Relaxed point defects in SrSiO3 (C2/c)

Each is one defect in a periodic cell, named by the atoms that it adds and removes. Nearby atoms may have rearranged, and its site needn't be the most stable one. Unless it was free, the lattice is the bulk crystal's, which may come from another functional.

One interstitial Be atom (BeO54Si18Sr18), relaxed in r2SCAN with the lattice free:
91
Lattice="3.9782 -0.0299 -10.2157 -16.2665 0.1165 10.2049 -1.8878 10.7746 20.4386" pbc="T T T"
Sr 2.974 1.749 -5.15
O 0.859 0.474 -3.998
O -3.131 0.613 -4.005
Si -6.937 0.212 -2.604
Si -3.793 0.264 -2.583
O -5.328 0.881 -2.584
Si 0.906 1.215 -2.587
O -0.426 2.226 -2.556
O 2.224 2.221 -2.648
O -3.094 0.7 -1.205
O -7.422 0.695 -1.113
Sr -5.185 1.926 -0.141
Sr -1.184 1.764 -0.03
O 1.06 2.952 1.048
O -3.272 2.969 1.157
O -5.841 1.46 2.424
O -8.49 1.536 2.527
Si -7.14 2.512 2.498
O -1.073 2.674 2.538
Si 0.481 3.305 2.493
O 0.274 4.961 2.542
Si -2.614 3.321 2.568
O -7.081 3.199 3.936
O -3.234 2.967 3.996
Sr -5.163 1.838 5.121
Sr 1.01 5.405 5.102
Sr -3.128 5.475 5.086
Sr -9.309 1.958 5.18
O -11.432 0.909 6.219
O -9.159 4.199 6.214
O -0.912 4.287 6.166
O -5.253 4.292 6.268
O 0.936 7.96 6.275
Si -1.51 3.905 7.598
O -3.059 4.534 7.64
Si -9.138 4.949 7.617
Si -4.605 3.916 7.678
O -1.804 7.022 8.657
O -15.32 0.606 9.036
O -9.127 4.216 9.027
O -13.11 4.259 8.999
O -5.223 4.28 9.103
Sr -11.317 5.468 10.146
Sr -2.969 5.487 10.139
Sr -0.924 8.955 10.132
Sr -13.255 1.951 10.162
Sr -7.125 5.422 10.263
O -11.156 3.303 11.317
O -9.063 6.572 11.303
O -5.027 6.758 11.354
O 1.024 10.33 11.353
O -1.144 6.461 11.473
Si -9.676 6.961 12.712
O -0.27 8.544 12.747
O -6.349 5.013 12.783
Si -5.009 6.019 12.765
O -11.211 6.326 12.775
Si -12.749 6.97 12.829
O -15.116 3.042 14.095
O -9.018 6.656 14.137
O -2.887 10.224 14.121
O -4.982 6.778 14.165
O -13.277 6.687 14.313
Sr -9.064 9.162 15.074
Sr -1.084 9.145 15.24
Sr -11.073 5.345 15.269
Sr -5.008 8.986 15.333
O -6.978 7.703 16.36
O -10.389 8.097 16.964
O -13.01 8.259 17.635
O -14.419 6.021 17.833
O -11.762 5.982 17.786
Si -14.599 7.682 17.838
Be -9.187 8.729 17.808
Si -6.715 7.933 17.937
Si -11.538 7.605 17.995
O -5.89 9.402 17.963
O -8.196 7.965 18.673
O -15.085 8.087 19.301
O -11.141 7.937 19.497
Sr -13.138 9.221 20.45
Sr -9.224 9.057 20.671
O -6.933 10.102 21.512
O -11.292 10.242 21.685
O -13.895 8.657 22.905
Si -15.224 9.678 22.947
Si -7.509 10.587 22.918
O -9.073 9.988 23.025
Si -10.593 10.676 23.046
O -15.182 10.374 24.383
O -11.17 10.342 24.489
